Relaxed structures: P4/nmm TaMoN(001) on Fm-3m LaS(100)

2 cells of TaMoN(001) on 1 of LaS(100), with [1-10] along [011]; the film is strained by −4.5% and −4.5% in the plane and +3.8% along its normal. The learned potential PET-MAD placed the film on the substrate, for up to three pairs of terminations. DFT then relaxed up to 6 Å on each side of the interface, with the rest of the substrate held and the rest of the film rigid, and the same atoms of each slab alone.

The interface (4 La, 8 Mo, 8 N, 4 S and 8 Ta atoms), relaxed in r2SCAN+rVV10:
32
Lattice="4.1477 0 0 0 4.1477 0 0 0 40.32" pbc="T T F"
S 4.146 0.006 7.076
La 2.072 2.08 7.323
La 0 0.004 10.121
S 2.072 2.078 10.129
La 2.07 2.07 13.03
S 4.144 4.144 13.114
S 2.066 2.062 15.892
La 4.139 4.134 16.13
N 4.133 4.12 18.834
N 2.059 2.046 18.977
Ta 4.133 2.047 19.268
Ta 2.059 4.12 19.269
Mo 2.058 2.046 21.225
Mo 4.132 4.12 21.215
Mo 4.132 2.046 22.812
Mo 2.058 4.119 22.812
Ta 2.058 2.045 24.696
Ta 4.132 4.119 24.696
N 4.132 2.046 25.069
N 2.058 4.12 25.069
N 2.058 2.046 27.003
N 4.132 4.12 27.003
Ta 4.132 2.046 27.371
Ta 2.058 4.119 27.371
Mo 2.056 2.044 29.234
Mo 4.13 4.118 29.234
Mo 4.13 2.045 30.864
Mo 2.056 4.119 30.864
Ta 2.057 2.046 32.8
Ta 4.131 4.12 32.8
N 4.132 2.045 33.148
N 2.058 4.118 33.148

The strained slab of P4/nmm TaMoN(001) alone (8 Mo, 8 N and 8 Ta atoms), relaxed in r2SCAN+rVV10:
24
Lattice="4.1477 0 0 0 4.1477 0 0 0 28" pbc="T T F"
N 2.052 2.036 6.894
N 4.126 4.11 6.894
Ta 4.126 2.036 7.253
Ta 2.052 4.11 7.253
Mo 2.052 2.036 9.194
Mo 4.126 4.11 9.194
Mo 4.126 2.036 10.783
Mo 2.052 4.11 10.783
Ta 2.052 2.036 12.665
Ta 4.126 4.11 12.665
N 4.125 2.036 13.037
N 2.051 4.11 13.037
N 2.052 2.037 14.972
N 4.125 4.111 14.972
Ta 4.125 2.036 15.34
Ta 2.052 4.11 15.34
Mo 2.05 2.035 17.203
Mo 4.123 4.109 17.203
Mo 4.123 2.035 18.833
Mo 2.05 4.109 18.833
Ta 2.051 2.036 20.768
Ta 4.125 4.11 20.768
N 4.125 2.035 21.117
N 2.051 4.109 21.117
